Relaxed structures from a DFT study of interstitial H in amorphous Ga-Zn oxide (Ga:Zn = 2:1)

They can include metastable forms and reference structures, such as a clean host or a free molecule. Learned potentials proposed many of the starting structures, and made any amorphous part.

A periodic cell (Ga48HO96Zn24, charge -1), relaxed in r2SCAN:
169
Lattice="12.9038 0 0 0 12.9038 0 0 0 12.9038" pbc="T T T"
Zn 2.339 4.798 0.028
O 6.714 6.297 0.05
Zn 10.197 8.958 0.021
O 8.986 0.202 0.24
Ga 5.544 2.678 0.173
O 10.872 2.646 0.25
Ga 9.085 3.242 0.324
O 9.342 5.069 0.312
Ga 12.181 10.892 0.276
O 5.786 0.711 0.401
Ga 4.772 9.327 0.519
O 0.761 3.584 0.572
O 4.308 11.081 0.595
O 3.729 3.078 0.746
O 1.857 0.692 1.08
O 9.087 10.345 1.08
O 11.512 12.495 1.1
O 11.964 6.059 1.226
O 6.416 8.92 1.328
O 11.648 9.513 1.388
Ga 9.723 11.988 1.521
Ga 1.898 7.766 1.596
Ga 5.24 12.266 1.618
Ga 7.045 7.143 1.692
O 8.872 7.3 1.732
O 3.686 8.374 1.686
O 2.023 5.929 1.833
Ga 10.2 6.033 1.785
Zn 0.003 0.681 2.005
O 5.937 3.158 1.975
O 8.924 2.575 2.061
Zn 0.351 4.796 2.052
Ga 7.67 10.002 2.095
O 6.835 11.685 2.378
Ga 4.131 3.384 2.507
Zn 10.687 2.979 2.608
Ga 2.574 0.568 2.788
Ga 7.436 2.957 3.027
O 1.026 8.579 3.029
O 12.301 2.23 3.056
O 5.969 6.899 3.135
Ga 12.161 9.119 3.059
O 4.106 12.487 3.064
O 10.312 4.836 3.176
Ga 4.575 8.076 3.317
O 9.415 12.238 3.31
O 3.107 2.207 3.516
O 1.02 12.772 3.465
O 4.109 4.713 3.693
O 11.028 7.779 3.724
O 8.081 9.367 3.808
Ga 7.687 12.6 3.805
O 7.569 4.518 3.935
Zn 2.412 5.641 3.902
O 7.118 1.405 3.999
O 0.61 4.686 3.99
O 5.091 9.717 4.017
O 11.983 10.614 4.17
O 3.209 7.427 4.348
Zn 5.815 5.298 4.378
Ga 0.163 2.964 4.566
Ga 9.462 8.258 4.595
Zn 3.807 11.171 4.556
Ga 9.25 5.085 4.738
Zn 12.215 6.331 4.71
O 1.943 10.57 4.849
Zn 10.258 11.162 4.796
Ga 0.459 11.691 4.834
Ga 1.797 8.67 4.884
O 8.517 6.781 5.035
Ga 6.662 9.888 4.962
O 7.168 11.624 5.294
Ga 3.048 2.405 5.427
O 0.758 7.25 5.446
O 1.329 1.818 5.471
Zn 6.172 1.796 5.61
O 10.886 5.516 5.757
O 4.317 1.236 5.951
O 9.825 9.461 5.979
O 12.079 2.829 6.118
O 9.163 3.657 6.088
O 5.261 6.154 6.137
O 9.61 12.371 6.117
O 6.209 3.582 6.231
O 2.995 4.037 6.251
Zn 7.06 6.893 6.284
O 12.568 12.581 6.283
O 6.617 8.785 6.411
Zn 3.666 7.125 6.466
O 4.42 11.332 6.457
O 2.761 8.808 6.586
Ga 10.881 4.011 6.804
Ga 0.265 1.37 7.007
Ga 7.965 12.286 7.024
O 6.672 0.689 7.149
Zn 4.801 4.479 7.129
Ga 4.915 0.038 7.25
Ga 7.716 3.871 7.195
O 12.603 9.043 7.311
Zn 0.745 7.404 7.439
Ga 10.847 12.626 7.443
Ga 10.842 9.388 7.503
Ga 3.335 10.241 7.503
O 7.634 5.671 7.692
O 2.393 6.43 7.741
Ga 2.287 4.652 7.89
O 11.581 1.256 8.139
Ga 6.365 9.37 8.104
O 7.064 11.064 8.198
O 1.518 1.285 8.369
O 11.225 11.064 8.387
O 2.06 11.184 8.377
O 9.057 0.055 8.509
Zn 0.367 10.41 8.5
O 0.746 4.058 8.628
O 10.837 4.245 8.613
O 4.615 9.414 8.71
O 7.856 3.087 8.822
O 3.856 4.099 8.797
O 4.419 0.069 8.971
O 12.56 6.741 9.023
O 10.277 8.557 9.123
O 7.317 8.184 9.206
Ga 7.19 6.272 9.335
Zn 2.475 12.79 9.342
Ga 8.363 1.454 9.433
Ga 12.309 5.005 9.464
Zn 1.447 2.566 9.774
Zn 9.343 4.069 9.84
Ga 11.383 1.538 9.916
Ga 7.195 11.554 10.018
O 5.626 5.912 10.129
Ga 11.85 8.078 10.064
Ga 8.767 8.841 10.203
O 0.314 9.31 10.155
Zn 10.552 11.288 10.292
O 8.715 10.643 10.402
Zn 4.713 1.043 10.549
O 9.724 2.235 10.494
O 8.523 5.663 10.466
Ga 4.523 9.789 10.535
O 7.217 0.458 10.593
Ga 4.086 4.152 10.625
O 11.34 0.001 10.873
O 12.719 2.337 10.857
O 5.832 10.925 10.982
O 5.196 2.755 11.24
O 2.435 3.385 11.177
O 2.91 10.251 11.166
O 2.923 0.48 11.259
O 11.853 4.948 11.267
Ga 1.325 9.483 11.664
Ga 5.267 6.604 11.776
O 11.389 7.591 11.756
O 4.841 8.398 11.823
O 8.722 8.103 11.868
O 11.082 10.349 11.859
O 3.932 5.414 12.022
H 1.137 5.809 12.01
Ga 12.32 3.468 12.242
Ga 8.464 6.32 12.174
Ga 7.447 0.78 12.429
Ga 12.678 6.53 12.447
Zn 10.757 0.789 12.467
O 7.513 2.647 12.521
Zn 2.709 11.9 12.481
Zn 2.351 1.979 12.588
O 1.019 10.955 12.777
O 1.147 8.068 12.85

A periodic cell (Ga48HO96Zn24, charge -1), relaxed in HSE06:
169
Lattice="12.9038 0 0 0 12.9038 0 0 0 12.9038" pbc="T T T"
Zn 2.322 4.803 0.005
O 6.711 6.307 0.041
Zn 10.202 8.972 0.016
O 10.861 2.648 0.24
Ga 5.547 2.658 0.179
O 8.986 0.199 0.254
Ga 9.078 3.234 0.331
O 9.325 5.06 0.305
Ga 12.191 10.9 0.282
O 5.796 0.696 0.404
Ga 4.777 9.323 0.516
O 0.743 3.608 0.562
O 4.324 11.076 0.584
O 3.742 3.053 0.75
O 1.832 0.713 1.105
O 9.085 10.347 1.091
O 11.513 12.496 1.106
O 11.942 6.059 1.216
O 6.419 8.927 1.329
O 11.653 9.534 1.398
Ga 9.729 11.984 1.525
Ga 1.895 7.783 1.595
Ga 5.241 12.258 1.618
Ga 7.04 7.151 1.679
O 8.863 7.283 1.727
O 3.681 8.391 1.686
O 2.013 5.947 1.816
Ga 10.18 6.015 1.768
Zn 12.899 0.69 2.03
O 5.937 3.137 1.98
Zn 0.344 4.815 2.043
O 8.915 2.58 2.067
Ga 7.67 10.004 2.103
O 6.829 11.681 2.388
Ga 4.135 3.358 2.506
Zn 10.667 2.977 2.637
Ga 2.569 0.565 2.792
Ga 7.431 2.951 3.037
O 1.022 8.583 3.028
O 4.092 12.473 3.048
O 12.284 2.239 3.078
O 5.954 6.904 3.11
Ga 12.162 9.133 3.065
O 10.29 4.839 3.17
Ga 4.57 8.083 3.311
O 9.408 12.233 3.307
O 3.123 2.19 3.528
O 1.021 12.782 3.486
O 4.103 4.702 3.668
O 11.029 7.803 3.736
O 8.081 9.362 3.81
Ga 7.686 12.595 3.809
O 7.557 4.506 3.949
Zn 2.418 5.645 3.855
O 7.124 1.399 4.006
O 0.61 4.693 3.98
O 5.096 9.708 4.027
O 11.985 10.624 4.174
O 3.204 7.428 4.334
Zn 5.801 5.311 4.352
Ga 0.16 2.982 4.573
Ga 9.463 8.26 4.604
Zn 3.806 11.162 4.557
Ga 9.242 5.091 4.737
Zn 12.211 6.354 4.71
O 1.937 10.568 4.848
Zn 10.257 11.169 4.799
Ga 0.46 11.692 4.84
Ga 1.8 8.672 4.884
O 8.517 6.784 5.037
Ga 6.668 9.882 4.965
O 7.182 11.612 5.293
Ga 3.048 2.398 5.434
O 1.324 1.843 5.478
O 0.748 7.275 5.451
Zn 6.175 1.788 5.619
O 10.885 5.514 5.74
O 4.316 1.232 5.95
O 9.836 9.46 5.982
O 12.082 2.845 6.125
O 9.165 3.674 6.09
O 5.267 6.149 6.119
O 9.612 12.372 6.125
O 6.216 3.561 6.259
O 3.008 4.018 6.273
Zn 7.062 6.893 6.293
O 12.572 12.587 6.286
O 6.625 8.788 6.417
Zn 3.667 7.12 6.451
O 4.416 11.336 6.461
O 2.787 8.815 6.568
Ga 10.88 4.025 6.798
Ga 0.258 1.375 7.004
Ga 7.969 12.281 7.027
O 6.67 0.668 7.144
Zn 4.807 4.475 7.127
Ga 4.914 0.039 7.246
Ga 7.721 3.872 7.2
O 12.603 9.048 7.327
Zn 0.745 7.405 7.439
Ga 10.846 12.63 7.447
Ga 10.846 9.397 7.506
Ga 3.346 10.235 7.504
O 7.624 5.667 7.699
O 2.397 6.43 7.727
Ga 2.301 4.659 7.9
O 11.577 1.258 8.139
Ga 6.377 9.371 8.107
O 7.083 11.057 8.204
O 1.495 1.292 8.375
O 11.226 11.071 8.385
O 2.074 11.169 8.386
O 9.057 0.057 8.507
Zn 0.373 10.409 8.509
O 0.761 4.081 8.645
O 10.844 4.268 8.602
O 4.629 9.41 8.707
O 7.873 3.075 8.815
O 3.861 4.119 8.812
O 4.409 0.101 8.958
O 12.559 6.744 9.019
O 10.283 8.565 9.121
O 7.333 8.185 9.2
Ga 7.196 6.277 9.338
Zn 2.475 12.801 9.315
Ga 8.37 1.448 9.439
Ga 12.311 5.014 9.464
Zn 1.424 2.579 9.779
Zn 9.348 4.068 9.824
Ga 11.38 1.535 9.915
Ga 7.207 11.546 10.022
O 5.634 5.935 10.124
Ga 11.854 8.08 10.054
Ga 8.776 8.837 10.203
O 0.312 9.31 10.159
Zn 10.557 11.288 10.296
O 8.721 10.634 10.408
O 9.727 2.236 10.485
O 8.517 5.656 10.466
Ga 4.529 9.767 10.531
O 7.241 0.443 10.602
Zn 4.697 1.036 10.558
Ga 4.081 4.132 10.635
O 11.332 0.008 10.874
O 12.703 2.343 10.859
O 5.831 10.913 10.956
O 5.198 2.745 11.248
O 2.438 3.369 11.186
O 2.918 10.211 11.17
O 2.919 0.465 11.262
O 11.854 4.953 11.263
O 11.401 7.602 11.745
Ga 1.321 9.471 11.664
Ga 5.263 6.597 11.769
O 4.85 8.391 11.828
O 8.738 8.09 11.86
O 11.091 10.362 11.869
O 3.938 5.403 12.016
H 1.128 5.83 11.971
Ga 12.304 3.474 12.239
Ga 8.456 6.315 12.168
Ga 7.453 0.771 12.433
Ga 12.668 6.534 12.448
Zn 2.724 11.862 12.45
Zn 10.753 0.784 12.474
O 7.512 2.633 12.531
Zn 2.357 1.962 12.596
O 1.022 10.947 12.767
O 1.143 8.066 12.853

A periodic cell (Ga48HO96Zn24, charge +1), relaxed in r2SCAN:
169
Lattice="12.9038 0 0 0 12.9038 0 0 0 12.9038" pbc="T T T"
Ga 5.607 2.668 0.129
O 6.678 6.242 0.071
O 1.14 10.725 0.084
O 9.056 0.203 0.217
O 10.942 2.705 0.158
Zn 2.529 4.632 0.214
Ga 9.134 3.282 0.268
O 9.424 5.108 0.288
Ga 12.264 10.88 0.337
O 5.819 0.696 0.409
Ga 4.795 9.269 0.538
O 0.836 3.641 0.584
O 4.351 11.026 0.616
O 3.784 3.04 0.731
O 1.867 0.682 1.028
O 9.164 10.362 1.111
O 11.574 12.503 1.103
O 11.963 6.11 1.273
O 6.433 8.89 1.347
O 11.712 9.39 1.291
Ga 9.768 12.023 1.541
Ga 1.936 7.587 1.641
Ga 5.276 12.239 1.612
Ga 6.994 7.099 1.718
O 8.812 7.275 1.697
O 3.685 8.284 1.676
O 6 3.14 1.937
O 2.102 5.774 1.872
Ga 10.191 6.092 1.873
Zn 0.028 0.79 1.959
O 8.973 2.586 2.001
Zn 0.351 4.787 2.097
Ga 7.715 9.968 2.067
O 6.876 11.658 2.353
Ga 4.218 3.319 2.504
Zn 10.69 3.017 2.614
Ga 2.598 0.561 2.734
O 12.356 2.355 2.998
Ga 7.495 2.948 3.001
O 0.994 8.456 2.96
Ga 12.133 9.036 3.006
O 4.126 12.491 3.045
O 10.354 4.857 3.221
O 5.956 6.867 3.184
Ga 4.534 8.005 3.345
O 9.438 12.272 3.327
O 1.013 12.852 3.416
O 3.066 2.219 3.46
O 10.956 7.716 3.631
O 4.213 4.635 3.7
O 8.089 9.356 3.8
Ga 7.687 12.593 3.786
O 7.642 4.497 3.929
O 7.134 1.408 3.983
Zn 2.505 5.459 4.029
O 5.048 9.655 4.023
O 0.608 4.744 4.06
O 11.966 10.59 4.067
O 3.134 7.339 4.346
Zn 5.889 5.25 4.424
Zn 3.817 11.152 4.535
Ga 0.12 3.009 4.596
Ga 9.46 8.256 4.591
Ga 0.5 11.636 4.646
Zn 12.211 6.315 4.727
O 1.957 10.517 4.652
Ga 9.286 5.074 4.795
Ga 1.779 8.649 4.809
Zn 10.281 11.204 4.821
Ga 6.644 9.842 4.914
O 8.544 6.774 5.074
O 7.059 11.611 5.238
Ga 2.998 2.46 5.358
O 1.287 1.864 5.493
O 0.483 7.556 5.482
Zn 6.129 1.825 5.559
O 10.92 5.483 5.813
O 4.26 1.317 5.913
O 9.896 9.486 5.934
O 11.98 2.756 6.09
O 2.95 4.14 6.117
O 5.259 6.19 6.141
O 9.467 12.394 6.119
O 6.191 3.628 6.168
O 9.161 3.672 6.173
Zn 7.069 6.91 6.298
O 12.803 12.382 6.273
O 6.627 8.799 6.407
Zn 3.692 7.195 6.469
O 2.736 8.851 6.521
O 4.247 11.389 6.471
Ga 10.889 3.996 6.884
Ga 7.76 12.269 6.946
Ga 0.194 1.293 6.965
O 6.535 0.705 7.111
Zn 4.782 4.51 7.093
Ga 4.764 0.105 7.221
Ga 7.664 3.912 7.192
Zn 0.723 7.507 7.413
Ga 10.768 9.469 7.535
Ga 3.272 10.228 7.548
Ga 10.415 12.764 7.624
O 7.621 5.702 7.719
O 2.354 6.49 7.666
O 12.556 9.15 7.702
Zn 0.207 11.03 7.68
Ga 2.27 4.714 7.793
O 11.461 1.263 8.072
Ga 6.325 9.36 8.1
O 7.031 11.046 8.189
O 11.075 11.198 8.332
O 1.346 1.11 8.409
O 8.799 0.129 8.541
O 0.762 4.036 8.5
O 1.918 10.969 8.551
O 3.805 4.101 8.721
O 10.875 4.22 8.721
O 4.572 9.386 8.704
O 7.713 3.166 8.846
O 4.298 0.079 8.946
O 12.548 6.702 8.93
O 10.221 8.593 9.104
O 7.268 8.206 9.241
Ga 7.159 6.291 9.365
Zn 2.401 12.676 9.399
Ga 8.173 1.547 9.501
Ga 12.423 4.974 9.489
H 0.993 9.657 9.58
Zn 1.424 2.529 9.662
Ga 11.279 1.7 9.849
Zn 9.245 4.13 9.798
Ga 11.877 8.108 9.863
Ga 7.216 11.564 9.999
O 5.603 5.847 10.135
Ga 8.735 8.872 10.215
O 0.5 9.173 10.28
Zn 10.601 11.386 10.319
O 8.761 10.691 10.398
O 9.607 2.288 10.474
O 8.513 5.728 10.502
Ga 4.567 9.708 10.549
O 7.115 0.459 10.637
Zn 4.727 0.958 10.559
O 12.567 2.714 10.62
Ga 4.047 4.094 10.559
O 11.397 0.154 10.799
O 5.858 10.877 10.94
O 2.43 3.238 11.1
O 5.181 2.721 11.209
O 2.956 10.122 11.24
O 2.949 0.333 11.28
O 12.472 5.205 11.389
O 11.371 7.749 11.598
Ga 5.231 6.522 11.784
O 4.876 8.332 11.843
O 3.817 5.389 11.935
O 8.694 8.157 11.892
Ga 1.461 9.298 11.854
O 11.19 10.479 11.854
Ga 12.428 3.548 12.243
Ga 8.448 6.37 12.234
Ga 7.486 0.764 12.463
Zn 10.82 0.806 12.455
Zn 2.454 1.875 12.508
O 7.551 2.641 12.495
Ga 12.494 6.711 12.516
Zn 2.747 11.792 12.53
O 1.22 7.697 12.79
Zn 10.196 9.075 12.82

A periodic cell (Ga48HO96Zn24, charge +1), relaxed in HSE06:
169
Lattice="12.9038 0 0 0 12.9038 0 0 0 12.9038" pbc="T T T"
Ga 5.602 2.651 0.143
O 10.925 2.708 0.146
O 6.679 6.253 0.062
O 1.135 10.725 0.059
O 9.048 0.207 0.232
Zn 2.526 4.621 0.209
Ga 9.125 3.269 0.283
O 9.398 5.096 0.279
Ga 12.268 10.892 0.337
O 5.823 0.687 0.415
Ga 4.801 9.268 0.529
O 0.808 3.672 0.577
O 4.37 11.024 0.605
O 3.784 3.038 0.743
O 1.846 0.704 1.053
O 9.151 10.368 1.111
O 11.569 12.506 1.103
O 11.932 6.117 1.247
O 6.434 8.897 1.346
O 11.707 9.426 1.308
Ga 9.769 12.019 1.54
Ga 1.93 7.613 1.63
Ga 5.276 12.234 1.615
Ga 6.996 7.108 1.704
O 8.808 7.263 1.707
O 3.678 8.306 1.669
Ga 10.164 6.06 1.839
O 2.089 5.802 1.857
Zn 0.019 0.789 1.986
O 8.961 2.594 2.015
O 5.992 3.117 1.951
Zn 0.334 4.819 2.083
Ga 7.712 9.974 2.073
O 6.871 11.657 2.362
Ga 4.215 3.301 2.514
Ga 2.594 0.558 2.739
Zn 10.666 3.01 2.659
O 12.328 2.342 3.032
Ga 7.484 2.943 3.016
O 0.99 8.465 2.956
Ga 12.135 9.057 3.014
O 4.114 12.477 3.031
O 5.937 6.868 3.149
O 10.33 4.862 3.211
Ga 4.535 8.019 3.329
O 9.431 12.264 3.322
O 1.019 12.849 3.431
O 3.085 2.199 3.478
O 4.192 4.63 3.688
O 10.97 7.75 3.659
O 8.087 9.353 3.798
Ga 7.688 12.59 3.791
O 7.626 4.49 3.943
O 7.14 1.401 3.993
O 0.603 4.746 4.043
Zn 2.494 5.489 3.952
O 5.058 9.651 4.028
O 11.974 10.604 4.08
O 3.139 7.354 4.33
Zn 5.868 5.264 4.4
Zn 3.82 11.145 4.539
Ga 0.121 3.021 4.602
Ga 9.461 8.26 4.593
Zn 12.204 6.342 4.729
O 1.958 10.515 4.659
Ga 0.508 11.639 4.658
Ga 9.275 5.086 4.79
Ga 1.785 8.652 4.808
Zn 10.281 11.212 4.822
Ga 6.651 9.837 4.918
O 8.541 6.782 5.072
O 7.076 11.599 5.239
Ga 2.999 2.446 5.374
O 1.283 1.874 5.496
O 0.501 7.557 5.483
Zn 6.127 1.807 5.572
O 10.915 5.486 5.795
O 4.257 1.295 5.913
O 9.893 9.49 5.934
O 11.998 2.779 6.107
O 5.267 6.181 6.125
O 9.47 12.4 6.125
O 6.196 3.602 6.189
O 9.164 3.688 6.168
O 2.967 4.103 6.16
Zn 7.071 6.91 6.306
O 12.824 12.383 6.284
O 6.628 8.8 6.412
Zn 3.69 7.181 6.454
O 2.743 8.846 6.521
O 4.245 11.38 6.481
Ga 10.889 4.012 6.874
Ga 7.766 12.26 6.949
Ga 0.196 1.297 6.968
O 6.531 0.678 7.112
Zn 4.785 4.496 7.088
Ga 4.763 0.094 7.222
Ga 7.668 3.907 7.189
Zn 0.744 7.514 7.41
Ga 10.763 9.475 7.529
Ga 3.277 10.215 7.551
Ga 10.414 12.767 7.627
O 7.614 5.694 7.72
O 2.37 6.482 7.664
O 12.546 9.151 7.707
Zn 0.206 11.028 7.691
Ga 2.289 4.712 7.815
O 11.46 1.262 8.071
Ga 6.337 9.359 8.104
O 7.05 11.037 8.195
O 11.071 11.2 8.326
O 1.333 1.122 8.419
O 8.801 0.125 8.539
O 0.779 4.061 8.533
O 1.926 10.961 8.552
O 3.818 4.112 8.745
O 10.883 4.248 8.706
O 4.585 9.38 8.702
O 7.732 3.149 8.832
O 4.285 0.101 8.938
O 12.564 6.718 8.925
O 10.227 8.599 9.096
O 7.285 8.204 9.234
Ga 7.165 6.293 9.361
Zn 2.395 12.684 9.381
Ga 8.184 1.539 9.504
Ga 12.421 5.001 9.48
H 1.025 9.685 9.575
Zn 1.404 2.545 9.677
Ga 11.283 1.691 9.848
Zn 9.253 4.125 9.776
Ga 11.897 8.135 9.834
Ga 7.226 11.554 10.003
O 5.615 5.868 10.132
Ga 8.748 8.861 10.212
O 0.523 9.192 10.258
Zn 10.598 11.38 10.319
O 8.761 10.675 10.405
O 9.614 2.289 10.458
O 8.511 5.718 10.493
Ga 4.575 9.687 10.544
O 7.139 0.446 10.643
Zn 4.71 0.954 10.563
O 12.56 2.692 10.639
Ga 4.041 4.076 10.575
O 11.377 0.153 10.799
O 5.855 10.868 10.917
O 2.433 3.223 11.12
O 5.177 2.709 11.226
O 2.943 0.32 11.284
O 2.971 10.082 11.254
O 12.446 5.206 11.376
O 11.407 7.78 11.572
Ga 5.232 6.517 11.776
O 4.894 8.325 11.844
Ga 1.452 9.293 11.843
O 3.826 5.381 11.934
O 8.724 8.136 11.882
O 11.196 10.49 11.859
Ga 12.406 3.554 12.239
Ga 8.436 6.358 12.216
Ga 7.484 0.76 12.465
Zn 10.809 0.804 12.457
Zn 2.454 1.854 12.519
O 7.546 2.631 12.51
Ga 12.485 6.713 12.497
Zn 2.765 11.757 12.505
O 1.209 7.702 12.786
Zn 10.202 9.09 12.819

A periodic cell (Ga48HO96Zn24, charge +1), relaxed in r2SCAN:
169
Lattice="12.9038 0 0 0 12.9038 0 0 0 12.9038" pbc="T T T"
O 6.677 6.256 0.037
Zn 10.071 8.987 0.048
O 10.91 2.642 0.128
Zn 2.471 4.654 0.088
O 9.015 0.179 0.187
Ga 5.564 2.699 0.156
Ga 9.129 3.233 0.295
O 9.406 5.064 0.283
O 5.783 0.726 0.425
Ga 12.094 10.882 0.354
Ga 4.754 9.305 0.502
O 0.81 3.547 0.579
O 4.287 11.061 0.592
O 3.742 3.083 0.731
O 1.873 0.657 1.035
O 9.113 10.362 1.192
O 11.5 12.506 1.151
O 11.95 6.089 1.305
O 6.406 8.917 1.306
O 11.669 9.351 1.279
Ga 1.9 7.646 1.542
O 2.021 5.838 1.621
O 8.849 7.282 1.638
O 3.653 8.328 1.645
Ga 9.693 12.051 1.573
Ga 5.222 12.257 1.605
Ga 7.012 7.137 1.662
Ga 10.169 6.02 1.833
Zn 0.009 0.749 1.967
O 8.932 2.563 2.031
O 5.946 3.203 1.953
Zn 0.424 4.785 2.082
Ga 7.637 9.994 2.115
O 6.826 11.687 2.359
Ga 4.137 3.42 2.501
Zn 10.646 2.971 2.682
Ga 2.591 0.586 2.753
Ga 7.44 2.961 3.009
O 0.974 8.435 2.954
Ga 12.126 9.048 3.002
O 12.287 2.262 3.051
O 5.971 6.881 3.12
O 4.107 12.498 3.06
O 10.299 4.831 3.217
Ga 4.541 8.011 3.284
O 9.389 12.295 3.362
O 1.021 12.828 3.418
O 3.075 2.239 3.478
O 4.117 4.727 3.703
O 10.996 7.748 3.722
O 8.05 9.327 3.812
Ga 7.635 12.602 3.806
O 7.078 1.413 3.984
O 7.597 4.493 3.964
O 0.615 4.676 4.028
O 5.061 9.664 3.979
O 11.948 10.61 4.04
O 3.207 7.365 4.346
Zn 5.841 5.288 4.367
Zn 2.438 5.489 4.428
Zn 3.8 11.127 4.51
Ga 0.107 2.97 4.598
Ga 9.452 8.265 4.615
O 1.943 10.471 4.64
Zn 12.216 6.325 4.731
Ga 0.501 11.621 4.656
Ga 9.267 5.072 4.8
Ga 1.806 8.594 4.8
Zn 10.278 11.211 4.834
Ga 6.618 9.829 4.938
O 8.533 6.774 5.063
O 7.085 11.585 5.261
Ga 2.985 2.479 5.373
O 1.293 1.84 5.494
O 0.81 7.178 5.468
Zn 6.129 1.815 5.59
O 10.914 5.499 5.798
O 4.253 1.369 5.981
O 9.835 9.493 5.964
O 12.009 2.763 6.136
O 2.906 4.195 6.113
O 5.264 6.17 6.134
O 6.208 3.593 6.229
O 9.189 3.663 6.167
O 9.513 12.343 6.194
Zn 7.072 6.885 6.296
O 12.829 12.358 6.281
O 6.565 8.766 6.415
O 4.326 11.386 6.428
Zn 3.758 7.253 6.508
O 2.735 8.862 6.534
Ga 10.914 4.024 6.886
Ga 0.196 1.259 6.969
Ga 7.79 12.225 6.968
O 6.563 0.663 7.121
Zn 4.814 4.513 7.111
Ga 4.775 0.103 7.228
Ga 7.703 3.874 7.206
O 12.604 9.109 7.252
Zn 0.827 7.524 7.452
Ga 10.835 9.406 7.495
Ga 3.316 10.258 7.513
Zn 0.325 10.898 7.632
O 7.642 5.67 7.705
Ga 10.447 12.644 7.725
Ga 2.312 4.778 7.838
O 2.482 6.549 7.793
O 11.464 1.191 8.09
Ga 6.326 9.324 8.119
O 7.111 10.973 8.235
O 1.332 1.187 8.434
O 2.015 11.122 8.424
O 11.215 11.102 8.368
O 0.787 4.128 8.513
O 8.809 0.021 8.599
O 3.829 4.069 8.714
O 10.899 4.324 8.71
O 4.575 9.396 8.701
O 7.811 3.119 8.857
O 4.335 0.085 8.961
O 12.647 6.791 9.05
O 10.242 8.557 9.078
O 7.3 8.163 9.217
Ga 7.203 6.238 9.357
Zn 2.406 12.745 9.386
Ga 8.244 1.491 9.507
Ga 12.445 5.021 9.533
Zn 1.437 2.611 9.67
Zn 9.33 4.054 9.819
Ga 11.407 1.61 9.867
Ga 11.821 8.089 10.006
Ga 7.171 11.592 10.004
O 5.635 5.843 10.118
Ga 8.761 8.793 10.182
O 0.031 9.548 10.266
Zn 11.692 11.15 10.317
O 9.706 2.169 10.469
O 8.558 5.671 10.489
Ga 4.488 9.759 10.535
O 8.702 10.637 10.509
O 7.127 0.464 10.647
Zn 4.686 1.002 10.57
O 12.548 2.817 10.581
Ga 4.083 4.126 10.552
O 11.712 0.105 10.856
O 5.814 10.897 10.932
O 2.437 3.311 11.117
O 5.183 2.743 11.224
O 2.868 10.164 11.21
H 9.369 10.859 11.23
O 2.907 0.393 11.277
O 12.47 5.237 11.442
Ga 1.26 9.435 11.629
Ga 5.235 6.57 11.745
O 11.233 7.711 11.709
O 4.849 8.373 11.807
O 3.836 5.431 11.893
O 8.624 8.13 11.866
O 10.795 10.646 11.959
Ga 8.448 6.326 12.208
Ga 12.38 3.55 12.26
Zn 10.789 0.717 12.396
Ga 7.441 0.786 12.475
Zn 2.394 1.922 12.536
O 7.535 2.651 12.508
Zn 2.636 11.847 12.539
Ga 12.485 6.746 12.572
O 1.128 7.859 12.699
O 0.924 10.861 12.788
